Relaxed point defects in In4AsP3 (P-43m)

Each is one defect in a periodic cell, named by the atoms that it adds and removes. Nearby atoms may have rearranged, and its site needn't be the most stable one. Unless it was free, the lattice is the bulk crystal's, which may come from another functional.

One In vacancy (As6In23P18, charge +1), loosely relaxed in r2SCAN+rVV10:
47
Lattice="-5.934 -5.934 5.934 -5.934 5.934 5.934 -5.934 0 -11.8681" pbc="T T T"
In -7.512 1.57 -7.454
P -9.099 3.132 -6.054
As -6.046 0.014 -5.934
P -9.001 -3.097 -5.799
As -10.456 -4.513 -4.482
In -10.376 1.522 -4.507
In -7.482 -1.541 -4.393
P -11.731 -3.058 -3.041
P -8.924 0.032 -3.011
P -2.963 -0.002 -3.012
P -11.902 2.969 -2.998
P -5.998 2.995 -3.012
In -4.464 -1.462 -1.581
In -10.449 4.519 -1.56
In -7.401 -4.425 -1.528
In -10.292 -1.526 -1.535
In -13.448 1.434 -1.536
In -7.451 1.503 -1.531
As -11.875 -0.044 -0.068
P -8.972 2.993 -0.111
P -8.889 -3.013 -0.01
As -5.974 -0.032 0.005
In -13.471 -1.477 1.435
In -10.361 1.484 1.441
In -7.514 4.41 1.423
In -10.401 -4.424 1.5
In -7.428 -1.598 1.539
In -4.433 1.517 1.463
In -1.72 -1.664 1.582
P -8.91 -0.045 2.921
P -14.932 0.15 2.876
P -11.854 2.944 2.922
P -5.978 2.983 2.888
P -5.912 -3.109 2.977
P -3.024 -0.017 2.991
In -7.423 1.467 4.331
In -10.273 -1.639 4.401
In -7.096 -4.899 4.489
In -4.498 -1.602 4.461
P -8.73 -3.206 5.839
P -8.919 2.952 5.805
As -11.837 -0.087 5.859
As -5.977 -0.02 5.919
In -7.455 -1.617 7.393
In -10.341 1.467 7.361
P -8.957 -0.078 8.866
In -10.776 -1.215 10.369

One In vacancy (As6In23P18, charge +3), loosely relaxed in r2SCAN+rVV10:
47
Lattice="-5.934 -5.934 5.934 -5.934 5.934 5.934 -5.934 0 -11.8681" pbc="T T T"
In -7.374 1.464 -7.472
In -10.39 -1.582 -7.362
As -5.999 -0.071 -5.921
P -8.886 2.947 -5.949
P -8.999 -3.108 -5.784
As -10.47 -4.551 -4.55
In -13.291 -1.581 -4.479
In -10.38 1.466 -4.456
In -4.528 1.509 -4.455
In -7.481 -1.557 -4.362
P -11.698 -3.101 -3.083
P -8.91 0.009 -2.983
P -3.025 -0.032 -3.01
P -11.87 2.944 -2.961
P -5.997 3.001 -2.994
In -7.474 -4.372 -1.561
In -10.391 4.497 -1.558
In -10.282 -1.557 -1.544
In -4.486 -1.508 -1.528
In -13.401 1.448 -1.464
In -7.472 1.536 -1.534
As -11.84 -0.063 -0.071
P -8.94 3.002 -0.07
P -8.917 -3.016 0.017
As -6.001 -0.027 -0.041
In -10.359 1.491 1.434
In -7.486 4.44 1.436
In -7.459 -1.537 1.498
In -13.409 -1.436 1.468
In -4.505 1.427 1.478
P -14.956 0.152 2.838
P -5.881 -3.018 2.947
P -8.918 -0.019 2.927
P -11.846 2.933 2.929
P -6.013 2.958 2.922
P -3.014 -0.016 3.008
In -4.209 4.171 4.147
In -7.694 -4.224 4.176
In -10.386 -1.511 4.387
In -7.472 1.459 4.388
As -11.936 -0.022 5.847
As -5.951 -0.001 5.9
P -8.936 2.941 5.867
P -8.942 -2.997 5.965
In -10.404 1.42 7.349
In -7.72 4.159 7.665
P -8.863 -0.021 8.83

One In vacancy (As6In23P18, charge -1, atomic moments summing to 1 μB), loosely relaxed in r2SCAN+rVV10:
47
Lattice="-5.934 -5.934 5.934 -5.934 5.934 5.934 -5.934 0 -11.8681" pbc="T T T"
In -7.372 -1.402 -10.357
P -8.905 0.006 -8.866
In -7.411 1.602 -7.495
In -10.335 -1.557 -7.399
P -8.993 -3.099 -5.895
As -5.981 0.006 -5.938
P -8.919 2.967 -5.945
As -11.678 -5.736 -5.749
In -7.523 -1.573 -4.494
In -10.363 1.489 -4.445
In -13.333 -1.578 -4.341
P -11.781 -3.158 -3.137
P -5.933 -2.94 -2.991
P -8.922 -0.042 -2.98
P -11.87 2.961 -2.989
P -5.931 2.957 -2.985
P -2.921 0.015 -2.938
In -10.459 -1.614 -1.626
In -7.461 -4.393 -1.541
In -4.416 -1.494 -1.511
In -7.458 1.488 -1.534
In -13.413 1.553 -1.507
In -10.4 4.446 -1.52
In -16.311 -1.401 -1.432
As -11.86 -0.011 -0.065
P -8.931 -2.953 -0.025
As -5.935 0.014 0.005
P -8.897 2.981 -0.016
In -10.346 -4.454 1.498
In -13.363 -1.509 1.462
In -7.462 -1.506 1.496
In -10.383 1.501 1.475
In -4.414 1.523 1.532
In -7.425 4.431 1.514
P -5.947 -2.955 2.965
P -14.81 -0.034 2.961
P -8.91 0.021 2.963
P -5.918 3.003 3.01
In -10.357 -1.513 4.424
In -7.428 1.512 4.449
In -7.362 -4.438 4.513
P -8.898 -2.956 5.94
As -11.871 0.022 5.916
As -5.954 -0.039 5.945
P -8.86 3.02 5.949
In -10.346 1.543 7.443
P -8.899 0.007 8.885

One In vacancy (As6In23P18, charge -3), relaxed in r2SCAN+rVV10:
47
Lattice="-5.934 -5.934 5.934 -5.934 5.934 5.934 -5.934 0 -11.8681" pbc="T T T"
In -7.316 -1.395 -10.451
P -8.861 0.003 -8.898
In -7.366 1.609 -7.505
In -10.25 -1.557 -7.393
As -5.95 -0.015 -5.958
As -11.861 -0.037 -5.938
P -8.898 2.978 -5.946
P -9.083 -3.131 -5.801
As -11.602 -5.677 -5.683
In -7.533 -1.578 -4.542
In -10.362 1.515 -4.434
In -13.308 -1.56 -4.319
P -11.723 -3.135 -3.148
P -5.975 -2.968 -2.983
P -8.912 -0.034 -2.976
P -2.95 0.01 -2.951
P -11.874 2.976 -2.971
P -14.827 0 -2.942
In -10.475 -1.58 -1.594
In -10.3 4.493 -1.59
In -4.435 -1.527 -1.528
In -7.458 1.496 -1.528
In -16.376 -1.398 -1.394
In -13.447 1.612 -1.45
P -8.91 -2.968 -0.043
As -11.903 -0.013 -0.026
As -5.931 0.004 0.006
P -8.909 2.97 -0.004
In -10.364 -4.44 1.479
In -7.443 -1.546 1.5
In -10.4 1.497 1.482
In -4.383 1.516 1.527
In -7.43 4.43 1.504
In -13.459 -1.441 1.571
P -15.007 0.126 2.796
P -11.867 -2.967 2.953
P -5.931 -2.965 2.996
P -8.9 -0.001 2.958
P -5.914 2.984 2.982
In -13.472 1.417 4.327
In -10.35 -1.529 4.443
In -7.423 1.504 4.438
In -7.323 -4.533 4.533
P -8.854 -2.968 5.933
As -11.866 0.026 5.916
P -8.879 2.991 5.941
In -10.338 1.516 7.466

One In vacancy (As6In23P18, charge +2, atomic moments summing to 0.4 μB), loosely relaxed in r2SCAN+rVV10:
47
Lattice="-5.934 -5.934 5.934 -5.934 5.934 5.934 -5.934 0 -11.8681" pbc="T T T"
In -7.421 1.474 -7.484
P -8.918 2.972 -5.958
As -5.995 -0.041 -5.928
P -8.994 -3.085 -5.806
As -10.448 -4.537 -4.543
In -10.395 1.486 -4.453
In -7.48 -1.54 -4.384
In -4.497 1.518 -4.434
P -11.717 -3.095 -3.082
P -8.917 0.015 -2.988
P -3.022 -0.021 -2.994
P -11.913 3.009 -3.038
P -6.004 2.994 -2.994
In -4.489 -1.512 -1.551
In -10.417 4.484 -1.578
In -7.452 -4.4 -1.543
In -10.291 -1.557 -1.548
In -13.405 1.497 -1.522
In -7.463 1.508 -1.514
As -11.857 -0.038 -0.096
P -8.953 2.998 -0.083
P -8.909 -3.013 0.008
As -5.992 -0.047 -0.001
In -10.363 1.487 1.435
In -7.515 4.452 1.435
In -7.45 -1.588 1.544
In -1.642 -1.537 1.47
In -13.41 -1.438 1.459
In -4.49 1.467 1.498
P -8.924 -0.034 2.924
P -14.943 0.142 2.852
P -11.868 2.93 2.92
P -6.046 2.958 2.917
P -5.938 -3.094 3.021
P -3.014 -0.025 2.98
In -4.325 4.25 4.202
In -10.359 -1.554 4.39
In -7.494 1.457 4.398
In -7.478 -4.564 4.471
In -4.465 -1.593 4.458
P -8.913 -3.04 5.943
As -11.895 -0.036 5.865
As -5.952 -0.01 5.899
P -8.949 2.951 5.864
In -7.395 -1.588 7.385
In -10.396 1.47 7.382
P -8.884 -0.018 8.836

One In vacancy (As6In23P18, charge -2, atomic moments summing to 0.5 μB), loosely relaxed in r2SCAN+rVV10:
47
Lattice="-5.934 -5.934 5.934 -5.934 5.934 5.934 -5.934 0 -11.8681" pbc="T T T"
In -7.326 -1.376 -10.349
P -8.895 0.017 -8.868
In -7.396 1.591 -7.468
In -10.3 -1.566 -7.412
As -5.966 -0.046 -5.95
P -9.067 -3.157 -5.881
P -8.887 2.984 -5.913
As -11.642 -5.654 -5.722
In -7.546 -1.619 -4.515
In -13.325 -1.578 -4.355
In -10.362 1.502 -4.435
In -4.447 1.479 -4.449
P -11.782 -3.175 -3.15
P -8.919 -0.052 -2.983
P -14.801 0.009 -2.977
P -11.835 2.989 -2.959
P -5.935 2.962 -2.981
P -2.941 0.008 -2.945
In -10.451 -1.624 -1.611
In -10.267 4.504 -1.568
In -4.434 -1.522 -1.525
In -7.46 1.491 -1.531
In -13.402 1.579 -1.488
In -16.279 -1.377 -1.398
P -8.917 -2.993 -0.04
As -11.891 -0.042 -0.044
As -5.935 0.008 0.006
P -8.896 2.968 0.005
In -7.467 -1.529 1.485
In -10.394 1.487 1.47
In -4.411 1.531 1.535
In -7.416 4.433 1.512
In -13.442 -1.433 1.59
P -14.999 0.132 2.799
P -5.943 -2.956 2.959
P -8.899 0.012 2.965
P -11.899 2.947 2.957
P -5.902 3.023 3.028
In -13.462 1.409 4.338
In -10.364 -1.515 4.43
In -7.42 1.515 4.448
In -7.363 -4.458 4.496
P -8.891 -2.961 5.929
As -11.856 0.032 5.925
As -5.932 -0.041 5.933
P -8.84 3.036 5.953
In -10.326 1.537 7.446

One As vacancy (As5In24P18, charge +1), relaxed in r2SCAN+rVV10:
47
Lattice="-5.934 -5.934 5.934 -5.934 5.934 5.934 -5.934 0 -11.8681" pbc="T T T"
P -8.874 0.022 -8.918
In -7.466 1.553 -7.429
P -8.929 -3.012 -5.965
As -5.964 0.006 -5.923
P -8.942 3.032 -5.925
In -10.456 -4.538 -4.555
In -13.388 -1.508 -4.412
In -7.468 -1.539 -4.426
In -10.344 1.5 -4.44
P -11.875 -3.023 -3.024
P -8.898 -0.007 -2.973
P -11.83 3.025 -3.022
P -5.936 2.961 -2.961
P -2.931 -0.007 -2.926
In -13.362 1.55 -1.566
In -7.445 -4.437 -1.543
In -10.342 -1.554 -1.544
In -4.456 -1.487 -1.507
In -7.442 1.495 -1.492
In -10.356 4.457 -1.498
In -16.392 -1.37 -1.404
As -11.86 -0.003 -0.065
P -8.901 -3.005 -0.006
P -8.901 2.982 -0.004
As -5.941 0.004 0.06
In -1.453 -1.433 1.449
In -10.357 -4.435 1.533
In -7.46 -1.552 1.532
In -13.346 -1.493 1.501
In -10.359 1.494 1.484
In -7.441 4.449 1.493
In -4.435 1.558 1.56
P -14.87 -0.005 2.912
P -5.912 -3.017 3.002
P -8.901 -0.006 2.963
P -11.862 2.961 2.954
P -5.956 3.038 3.022
In -10.33 -1.539 4.418
In -4.414 -1.51 4.412
In -7.442 1.499 4.42
In -7.345 -4.522 4.519
As -11.839 0 5.913
As -5.933 -0.003 5.932
P -8.861 3.021 5.906
P -8.864 -3.011 5.952
In -10.332 1.54 7.418
P -8.929 0.023 8.916

One As vacancy (As5In24P18, charge -1), relaxed in r2SCAN+rVV10:
47
Lattice="-5.934 -5.934 5.934 -5.934 5.934 5.934 -5.934 0 -11.8681" pbc="T T T"
In -7.414 1.509 -7.539
P -8.843 -2.982 -6.013
As -5.925 0.001 -5.969
P -8.82 2.988 -5.984
In -10.272 -4.836 -4.886
In -7.457 -1.502 -4.465
In -10.343 1.579 -4.489
In -13.331 -1.561 -4.427
P -11.747 -3.198 -3.219
P -11.892 3.224 -3.245
P -14.748 0.012 -2.981
P -8.917 0.016 -3
P -3.017 -0.021 -2.919
P -5.907 2.943 -2.937
In -13.281 1.667 -1.706
In -10.369 -1.621 -1.64
In -10.348 4.439 -1.58
In -7.45 -4.444 -1.522
In -4.511 -1.525 -1.496
In -7.44 1.46 -1.461
In -16.198 -1.072 -1.122
As -11.856 0.001 -0.154
P -8.9 -2.974 -0.005
P -8.901 2.983 -0.005
As -5.944 0.001 0.145
In -1.604 -1.077 1.119
In -10.349 -4.444 1.514
In -13.291 -1.526 1.485
In -10.36 1.459 1.454
In -7.43 -1.622 1.634
In -7.454 4.439 1.571
In -4.518 1.669 1.698
P -14.783 -0.02 2.91
P -11.895 2.943 2.926
P -8.883 0.016 2.992
P -3.05 0.009 2.973
P -6.049 -3.201 3.212
P -5.913 3.222 3.233
In -4.468 -1.564 4.419
In -10.344 -1.504 4.456
In -7.459 1.579 4.481
In -7.529 -4.839 4.883
As -5.933 0.007 5.929
P -8.953 -2.978 6.004
As -11.875 0 5.959
P -8.983 2.991 5.975
In -10.387 1.507 7.532

One As vacancy (As5In24P18, charge -3), relaxed in r2SCAN+rVV10:
47
Lattice="-5.934 -5.934 5.934 -5.934 5.934 5.934 -5.934 0 -11.8681" pbc="T T T"
In -7.547 1.607 -7.451
As -6.026 -0.003 -5.972
P -9.008 3.144 -5.994
P -9.014 -3.129 -5.89
In -10.6 -5.028 -4.639
In -13.344 -1.583 -4.45
In -7.529 -1.579 -4.483
In -4.456 1.476 -4.472
In -10.388 1.609 -4.465
P -11.81 -3.115 -3.07
P -11.922 3.13 -3.08
P -5.952 -2.977 -2.975
P -14.751 0.007 -3.031
P -8.937 0.013 -3.017
P -3.006 -0.018 -3.03
In -10.398 -1.559 -1.588
In -13.366 1.604 -1.596
In -4.414 -1.511 -1.522
In -7.435 1.457 -1.519
In -10.369 4.415 -1.515
As -11.88 0.003 -0.06
P -8.9 -2.95 -0.006
P -8.899 2.932 -0.006
As -5.919 0 0.052
In -1.297 -0.869 1.298
In -13.387 -1.51 1.512
In -10.363 1.46 1.51
In -7.43 4.415 1.507
In -7.401 -1.563 1.583
In -4.435 1.605 1.588
P -11.849 -2.978 2.963
P -14.793 -0.017 3.021
P -8.863 0.014 3.006
P -3.05 0.01 3.026
P -5.986 -3.124 3.061
P -5.881 3.127 3.071
In -4.454 -1.588 4.443
In -10.273 -1.58 4.471
In -13.342 1.477 4.464
In -7.414 1.608 4.458
In -7.206 -5.031 4.641
P -8.785 -3.123 5.882
As -5.932 0.002 5.928
As -11.774 -0.005 5.961
P -8.795 3.143 5.986
In -10.252 1.602 7.444
In -10.576 -0.864 10.565

One As vacancy (As5In24P18, charge +2, atomic moments summing to 0.4 μB), relaxed in r2SCAN+rVV10:
47
Lattice="-5.934 -5.934 5.934 -5.934 5.934 5.934 -5.934 0 -11.8681" pbc="T T T"
P -8.905 0.041 -8.893
In -7.428 1.517 -7.417
P -8.901 -2.976 -5.977
As -5.943 -0.005 -5.918
P -8.897 2.991 -5.903
In -10.301 -4.365 -4.387
In -7.451 -1.518 -4.416
In -10.349 1.489 -4.431
P -11.89 -2.98 -2.985
P -8.901 -0.005 -2.971
P -11.821 2.997 -2.988
P -5.934 2.962 -2.961
P -2.957 -0.016 -2.95
In -16.168 -1.603 -1.63
In -7.438 -4.422 -1.528
In -10.333 -1.529 -1.517
In -4.472 -1.485 -1.513
In -13.337 1.52 -1.521
In -7.452 1.509 -1.507
In -10.351 4.453 -1.484
P -8.901 -2.999 -0.004
As -11.841 0.001 -0.029
As -5.959 -0.001 0.023
P -8.9 2.976 -0.004
In -10.366 -4.422 1.521
In -13.329 -1.486 1.506
In -7.467 -1.53 1.512
In -10.349 1.51 1.502
In -4.461 1.518 1.514
In -7.449 4.453 1.477
In -1.631 -1.608 1.623
P -14.844 -0.016 2.941
P -5.907 -2.982 2.976
P -8.901 -0.005 2.965
P -11.867 2.962 2.954
P -5.977 2.997 2.978
In -7.503 -4.361 4.375
In -10.351 -1.518 4.409
In -4.435 -1.497 4.43
In -7.45 1.49 4.421
As -11.859 -0.005 5.909
As -5.933 0.015 5.929
P -8.9 2.993 5.894
P -8.9 -2.975 5.967
In -7.431 -1.496 7.431
In -10.371 1.517 7.405
P -8.892 0.047 8.883

One As vacancy (As5In24P18, charge -2, atomic moments summing to 0.5 μB), relaxed in r2SCAN+rVV10:
47
Lattice="-5.934 -5.934 5.934 -5.934 5.934 5.934 -5.934 0 -11.8681" pbc="T T T"
In -7.478 1.557 -7.498
As -5.973 -0.003 -5.973
P -8.915 3.07 -6
P -8.929 -3.061 -5.948
In -10.44 -4.935 -4.763
In -7.489 -1.543 -4.477
In -10.359 1.594 -4.483
In -13.341 -1.573 -4.442
P -11.899 3.176 -3.164
P -11.778 -3.155 -3.146
P -14.749 0.01 -3.007
P -8.924 0.014 -3.013
P -3.018 -0.023 -2.974
P -5.914 2.949 -2.953
In -13.321 1.638 -1.652
In -10.379 -1.59 -1.616
In -10.354 4.427 -1.551
In -7.429 -4.447 -1.497
In -4.464 -1.518 -1.501
In -7.44 1.458 -1.489
In -16.362 -0.967 -1.208
As -11.865 0.003 -0.11
P -8.899 -2.962 -0.004
P -8.901 2.959 -0.005
As -5.935 0.002 0.102
In -1.439 -0.968 1.202
In -10.373 -4.449 1.488
In -13.335 -1.521 1.491
In -10.361 1.458 1.482
In -7.447 4.427 1.541
In -7.418 -1.591 1.613
In -4.48 1.639 1.645
P -11.887 2.95 2.944
P -14.78 -0.024 2.964
P -8.878 0.014 3.005
P -3.049 0.01 2.999
P -6.017 -3.162 3.137
P -5.904 3.174 3.154
In -4.457 -1.576 4.433
In -10.314 -1.543 4.469
In -7.444 1.594 4.476
In -7.365 -4.932 4.759
P -8.871 -3.056 5.939
As -5.932 0.004 5.928
As -11.829 -0.001 5.964
P -8.886 3.073 5.99
In -10.321 1.554 7.489

One As vacancy (As5In24P18, charge -4, atomic moments summing to 0.5 μB), relaxed in r2SCAN+rVV10:
47
Lattice="-5.934 -5.934 5.934 -5.934 5.934 5.934 -5.934 0 -11.8681" pbc="T T T"
In -7.123 -0.98 -10.671
In -7.529 1.583 -7.461
As -5.978 0.011 -5.969
P -8.988 3.081 -5.977
P -8.997 -3.072 -5.896
In -10.694 -4.916 -4.723
In -7.497 -1.554 -4.495
In -13.386 -1.534 -4.413
In -10.385 1.579 -4.445
P -11.832 -3.054 -3.04
P -5.947 -2.971 -2.979
P -14.835 -0.019 -2.958
P -8.92 0 -2.998
P -2.95 0.014 -2.972
P -11.921 3.061 -3.037
In -10.407 -1.543 -1.562
In -13.398 1.573 -1.571
In -7.443 -4.458 -1.502
In -4.387 -1.523 -1.53
In -7.431 1.467 -1.515
In -10.366 4.412 -1.538
P -8.899 -2.944 -0.004
As -11.895 -0.002 -0.031
As -5.904 -0.003 0.019
P -8.899 2.942 -0.006
In -10.355 -4.461 1.494
In -13.411 -1.519 1.52
In -10.368 1.469 1.504
In -7.432 4.413 1.527
In -7.389 -1.542 1.556
In -4.404 1.574 1.562
P -5.966 -3.06 3.032
P -11.852 -2.972 2.968
P -14.848 0.016 2.963
P -8.88 0.001 2.987
P -2.968 -0.016 2.955
P -5.882 3.06 3.027
In -4.415 -1.539 4.407
In -7.415 1.577 4.437
In -10.304 -1.555 4.485
In -7.112 -4.918 4.724
P -8.803 -3.068 5.887
As -5.932 -0.009 5.93
As -11.82 0.013 5.957
P -8.812 3.079 5.969
In -10.27 1.579 7.456
In -10.686 -0.982 10.669

One P vacancy (As6In24P17, charge +1), relaxed in r2SCAN+rVV10:
47
Lattice="-5.934 -5.934 5.934 -5.934 5.934 5.934 -5.934 0 -11.8681" pbc="T T T"
In -7.403 -1.478 -10.374
In -10.359 -1.609 -7.439
In -10.432 4.506 -7.336
In -7.725 1.244 -7.15
As -5.808 0.027 -5.97
P -8.869 -2.977 -5.898
As -11.811 -0.002 -5.945
P -8.955 3.006 -5.874
As -11.793 -5.741 -5.728
In -7.361 -1.487 -4.476
In -10.375 1.499 -4.333
In -10.383 -4.063 -4.073
P -8.872 -0.058 -2.998
P -2.954 0.011 -2.969
P -5.964 2.957 -2.998
P -14.878 0.031 -2.895
P -11.896 2.974 -2.938
In -10.372 -1.873 -1.885
In -4.413 -1.543 -1.558
In -10.286 4.422 -1.59
In -7.442 1.466 -1.518
In -13.333 1.472 -1.44
As -11.741 -0.197 -0.215
P -8.867 -2.966 -0.067
As -5.89 -0.005 -0.02
P -8.884 2.958 -0.034
In -10.341 1.416 1.395
In -10.293 -4.351 1.512
In -7.439 -1.489 1.454
In -13.321 -1.441 1.455
In -7.449 4.437 1.488
In -4.486 1.545 1.555
P -14.798 0.045 2.925
P -8.897 -0.023 2.948
P -11.826 2.907 2.892
P -5.982 -2.976 2.96
P -3.015 -0.027 2.953
P -5.958 3.023 3.024
In -10.389 -1.527 4.381
In -13.316 1.477 4.428
In -7.466 1.499 4.42
In -7.411 -4.472 4.461
P -8.941 -3.009 5.919
As -11.819 -0.015 5.943
P -8.881 2.983 5.942
In -7.725 -1.243 7.197
In -10.37 1.547 7.448

One P vacancy (As6In24P17, charge +3), relaxed in r2SCAN+rVV10:
47
Lattice="-5.934 -5.934 5.934 -5.934 5.934 5.934 -5.934 0 -11.8681" pbc="T T T"
In -7.786 1.201 -7.143
P -8.84 -2.917 -5.97
As -5.867 0.017 -5.951
As -11.826 -0.005 -5.943
P -8.956 3.015 -5.912
In -10.008 -4.736 -4.742
In -7.354 -1.524 -4.413
In -10.4 1.528 -4.388
P -8.846 0.028 -3.031
P -2.966 -0.005 -2.972
P -5.913 2.948 -2.963
P -11.866 2.996 -2.973
In -13.334 1.526 -1.558
In -4.397 -1.499 -1.494
In -7.408 1.524 -1.495
In -10.341 4.397 -1.52
In -10.022 -1.211 -1.222
P -8.85 -3.012 0.017
As -11.906 0.002 0.002
As -5.931 -0.014 -0.011
As -0.065 0.014 0.003
P -8.904 2.951 -0.014
In -10.342 -4.411 1.542
In -13.327 -1.566 1.531
In -7.416 -1.49 1.522
In -10.339 1.509 1.52
In -4.5 1.525 1.511
In -7.47 4.432 1.486
P -5.954 -2.986 2.95
P -3.028 -0.028 2.921
P -14.769 -0.029 3.003
P -8.9 -0.017 2.963
P -11.819 2.971 2.973
P -5.982 2.97 2.954
In -7.458 -4.411 4.382
In -4.472 -1.567 4.389
In -10.389 -1.489 4.402
In -13.3 1.524 4.415
In -7.459 1.505 4.411
In -4.509 4.409 4.401
P -8.953 -3.012 5.903
As -11.87 -0.014 5.938
P -8.895 2.954 5.936
In -7.781 -1.215 7.145
In -10.39 1.527 7.417
In -7.458 4.397 7.446
P -8.956 0.028 8.951

One P vacancy (As6In24P17, charge -1), relaxed in r2SCAN+rVV10:
47
Lattice="-5.934 -5.934 5.934 -5.934 5.934 5.934 -5.934 0 -11.8681" pbc="T T T"
In -7.46 -1.437 -10.305
In -7.582 1.896 -7.799
In -10.398 -1.519 -7.339
As -5.968 0.254 -6.221
P -8.799 -2.964 -5.959
P -8.998 2.967 -5.922
As -11.836 -5.68 -5.661
As -12.006 -0.24 -5.683
In -7.338 -1.36 -4.616
In -10.414 1.445 -4.431
In -10.221 -4.037 -4.08
In -13.508 -1.891 -4.009
P -8.833 -0.003 -3.045
P -2.966 0.009 -2.974
P -11.868 2.975 -2.971
P -14.9 -0.002 -2.899
In -10.222 -1.892 -1.932
In -4.424 -1.55 -1.557
In -7.447 1.522 -1.55
In -10.34 4.497 -1.573
In -13.322 1.445 -1.512
In -16.396 -1.358 -1.327
As -11.724 -0.238 -0.261
P -8.827 -2.992 -0.04
As -5.964 -0.026 -0.042
P -8.912 2.987 -0.038
In -10.341 -4.43 1.428
In -13.336 -1.519 1.394
In -10.363 1.402 1.375
In -7.439 -1.523 1.507
In -4.51 1.482 1.52
In -7.438 4.383 1.548
P -11.845 2.964 2.824
P -11.849 -2.973 2.919
P -14.736 0 2.907
P -5.95 -2.975 3.003
P -8.899 -0.002 2.961
P -3.066 0 3.015
P -5.952 2.962 3.098
In -10.359 -1.522 4.416
In -13.29 1.481 4.401
In -7.462 -4.427 4.495
In -7.435 1.401 4.55
P -8.972 -2.989 5.964
As -11.837 -0.025 5.964
P -8.888 2.987 5.961
In -10.353 1.52 7.474

One P vacancy (As6In24P17, charge -3), relaxed in r2SCAN+rVV10:
47
Lattice="-5.934 -5.934 5.934 -5.934 5.934 5.934 -5.934 0 -11.8681" pbc="T T T"
In -7.414 -1.412 -10.333
P -8.8 0.152 -8.837
In -7.254 2.108 -7.619
In -10.265 -1.425 -7.432
As -6.014 0.149 -6.052
P -8.811 -2.973 -6.008
P -8.986 2.966 -5.872
As -11.788 -5.786 -5.826
As -11.946 -0.16 -5.838
In -7.436 -1.432 -4.5
In -10.397 1.419 -4.413
In -4.439 1.474 -4.441
In -10.551 -3.818 -4.257
In -13.181 -2.087 -4.251
P -14.726 -0.143 -3.035
P -2.964 -0.042 -2.972
P -11.867 2.967 -2.974
P -6.011 2.959 -3.009
P -9.007 -0.148 -2.915
In -10.558 -2.091 -1.689
In -7.524 1.451 -1.567
In -7.46 -4.44 -1.507
In -4.436 -1.548 -1.502
In -13.335 1.422 -1.535
In -10.387 4.525 -1.546
In -16.297 -1.427 -1.446
As -11.782 -0.152 -0.11
As -5.956 -0.004 -0.006
P -8.932 2.987 -0.049
P -8.849 -2.995 0.072
In -10.396 1.469 1.433
In -13.465 -1.418 1.486
In -4.405 1.494 1.496
In -7.43 4.383 1.492
In -7.406 -1.531 1.552
P -14.934 0.154 2.893
P -11.878 2.965 2.923
P -5.856 -2.973 2.996
P -8.9 0.025 2.962
P -5.919 2.965 3.002
In -7.424 -4.459 4.433
In -10.394 -1.534 4.372
In -7.4 1.468 4.495
P -8.95 -2.994 5.852
As -11.843 -0.006 5.929
P -8.869 2.987 5.97
In -10.28 1.452 7.487

One P vacancy (As6In24P17, charge -2, atomic moments summing to 0.5 μB), relaxed in r2SCAN+rVV10:
47
Lattice="-5.934 -5.934 5.934 -5.934 5.934 5.934 -5.934 0 -11.8681" pbc="T T T"
In -7.444 -1.427 -10.313
P -8.897 0.08 -8.834
In -7.408 2.001 -7.716
In -10.334 -1.473 -7.383
As -5.982 0.199 -6.139
P -8.807 -2.967 -5.982
P -8.99 2.967 -5.897
As -11.975 -0.198 -5.76
As -11.82 -5.736 -5.742
In -7.385 -1.394 -4.559
In -10.401 1.434 -4.42
In -10.392 -3.933 -4.159
In -13.344 -1.981 -4.128
P -14.815 -0.074 -2.97
P -8.92 -0.08 -2.976
P -2.964 -0.016 -2.974
P -11.866 2.97 -2.973
P -5.96 2.957 -3.015
In -10.397 -1.986 -1.813
In -7.48 1.484 -1.561
In -10.356 4.507 -1.564
In -4.428 -1.548 -1.528
In -13.334 1.437 -1.525
In -16.348 -1.392 -1.386
As -11.757 -0.193 -0.187
P -8.834 -2.994 0.013
As -5.955 -0.013 -0.022
P -8.919 2.983 -0.045
In -13.397 -1.471 1.439
In -10.38 1.434 1.403
In -10.352 -4.445 1.457
In -7.423 -1.524 1.528
In -4.456 1.488 1.516
In -7.434 4.383 1.518
P -14.836 0.078 2.89
P -11.86 2.967 2.873
P -5.906 -2.974 3.002
P -8.9 0.01 2.961
P -5.938 2.964 3.051
In -10.378 -1.527 4.395
In -13.343 1.489 4.406
In -7.446 -4.443 4.466
In -7.419 1.435 4.524
P -8.965 -2.993 5.909
As -11.844 -0.013 5.943
P -8.881 2.985 5.969
In -10.323 1.485 7.482

One P vacancy (As6In24P17, charge -4, atomic moments summing to 0.5 μB), relaxed in r2SCAN+rVV10:
47
Lattice="-5.934 -5.934 5.934 -5.934 5.934 5.934 -5.934 0 -11.8681" pbc="T T T"
In -7.412 -1.442 -10.358
P -8.815 0.087 -8.856
In -7.149 1.993 -7.718
In -10.284 -1.443 -7.419
As -6.018 0.083 -6.007
As -11.782 -5.854 -5.875
P -8.899 -3.001 -5.937
As -11.928 -0.097 -5.863
P -8.903 2.937 -5.94
In -7.475 -1.463 -4.472
In -10.359 1.469 -4.445
In -10.658 -3.942 -4.155
In -13.08 -1.979 -4.16
P -5.961 -2.97 -2.979
P -14.737 -0.087 -3.03
P -2.964 -0.035 -2.972
P -11.866 2.96 -2.973
P -5.965 2.973 -3.007
P -8.996 -0.093 -2.917
In -10.658 -1.984 -1.778
In -7.495 1.476 -1.578
In -7.49 -4.445 -1.5
In -16.26 -1.463 -1.477
In -4.442 -1.537 -1.503
In -13.374 1.473 -1.499
In -10.386 4.496 -1.523
As -11.802 -0.093 -0.084
P -8.909 -2.956 0.014
As -5.955 0.004 -0.006
P -8.916 2.973 -0.026
In -10.369 -4.461 1.472
In -7.443 -1.537 1.524
In -13.445 -1.441 1.475
In -10.412 1.487 1.459
In -4.374 1.484 1.487
In -7.422 4.395 1.493
P -14.916 0.09 2.91
P -5.899 -2.959 2.996
P -8.901 0.032 2.961
P -5.903 2.959 2.966
In -10.358 -1.539 4.402
In -7.428 -4.458 4.454
In -7.387 1.486 4.466
P -8.889 -2.955 5.911
As -11.846 0.003 5.928
P -8.885 2.973 5.948
In -10.308 1.475 7.501
